Relaxed structures: La0.5Y0.5ScO3/SrSnO3 on Sr0.5Pb0.5HfO3(001)

Each layer is strained to the substrate's lattice, and an alloy is one ordered cell. In a superlattice, the layers' middles were held while the interfaces relaxed.

A superlattice of the two layers (La5O72Sc11Sn13Sr13Y6), relaxed in r2SCAN:
120
Lattice="5.797 0 0 0 5.797 0 0 0 47.6392" pbc="T T T"
Sn 2.873 2.913 0
O 4.154 1.314 0.455
O 4.585 4.075 0.47
La 2.916 5.57 1.948
O 0.556 0.33 1.982
Y 5.722 2.57 1.957
O 2.2 3.066 1.971
O 4.687 3.995 3.435
O 4.059 1.157 3.525
Sc 2.915 2.914 3.941
Sc 5.793 5.787 3.93
O 1.764 4.664 4.315
O 1.121 1.804 4.41
La 2.864 0.282 5.891
O 3.63 2.71 5.894
Y 0.051 3.188 5.895
O 5.21 5.433 5.892
O 1.115 1.798 7.367
O 1.746 4.652 7.451
Sc 0 0 7.854
Sc 2.898 2.898 7.854
O 4.051 1.145 8.257
O 4.682 3.999 8.342
O 0.586 0.358 9.818
Y 5.748 2.604 9.818
O 2.171 3.087 9.818
La 2.932 5.519 9.818
O 4.682 3.999 11.294
O 4.051 1.145 11.378
Sc 0 0 11.781
Sc 2.898 2.898 11.781
O 1.746 4.652 12.184
O 1.115 1.798 12.269
La 2.865 0.278 13.745
O 3.626 2.71 13.745
Y 0.049 3.193 13.745
O 5.211 5.439 13.745
O 1.116 1.793 15.211
O 1.737 4.65 15.304
Sc 5.794 0.009 15.714
Sc 2.89 2.898 15.717
O 4.036 1.136 16.106
O 4.668 4.007 16.241
O 0.587 0.368 17.676
Y 5.73 2.616 17.726
O 2.172 3.086 17.676
La 2.929 5.526 17.69
O 4.066 1.193 19.208
O 4.667 4.016 19.247
Sc 0.006 0.038 19.64
Sc 2.856 2.89 19.645
O 1.654 4.59 20.027
O 1.066 1.833 20.085
Y 0.063 3.261 21.486
Sr 2.846 0.225 21.603
O 3.572 2.788 21.65
O 5.292 5.516 21.64
O 1.148 1.725 23.152
O 1.541 4.465 23.179
Sn 5.74 0.025 23.585
Sn 2.906 2.909 23.575
O 4.095 1.244 23.958
O 4.491 4.19 23.984
O 0.443 0.12 25.571
Sr 5.749 2.746 25.588
O 2.444 2.987 25.582
Sr 2.935 5.619 25.647
O 4.19 1.292 27.306
O 4.507 4.192 27.302
Sn 0.004 0.002 27.594
Sn 2.892 2.892 27.593
O 1.291 1.603 27.904
O 1.611 4.509 27.889
Sr 2.867 0.147 29.616
O 3.306 2.817 29.602
Sr 0.03 3.047 29.61
O 5.389 5.709 29.603
O 1.287 1.609 31.32
O 1.611 4.507 31.32
Sn 0 0 31.615
Sn 2.898 2.898 31.615
O 4.186 1.29 31.909
O 4.51 4.188 31.909
O 0.413 0.086 33.618
Sr 5.765 2.749 33.618
O 2.486 2.985 33.618
Sr 2.93 5.648 33.618
O 4.186 1.29 35.326
O 4.51 4.188 35.326
Sn 0 0 35.621
Sn 2.898 2.898 35.621
O 1.287 1.609 35.916
O 1.611 4.507 35.916
Sr 2.867 0.149 37.624
O 3.311 2.812 37.624
Sr 0.032 3.048 37.624
O 5.384 5.711 37.624
O 1.288 1.608 39.326
O 1.609 4.509 39.326
Sn 5.796 0.002 39.628
Sn 2.896 2.901 39.626
O 4.185 1.292 39.916
O 4.509 4.19 39.915
O 0.411 0.093 41.631
Sr 5.763 2.752 41.625
O 2.477 2.993 41.623
Sr 2.926 5.652 41.621
O 4.18 1.304 43.319
O 4.501 4.197 43.313
Sn 5.787 0.01 43.635
Sn 2.902 2.911 43.626
O 1.29 1.623 43.924
O 1.617 4.517 43.924
Sr 2.876 0.189 45.576
O 3.345 2.807 45.64
Sr 0.038 3.081 45.613
O 5.385 5.705 45.621
O 1.215 1.747 47.348
O 1.774 4.651 47.372
Sc 0.059 0.01 47.608
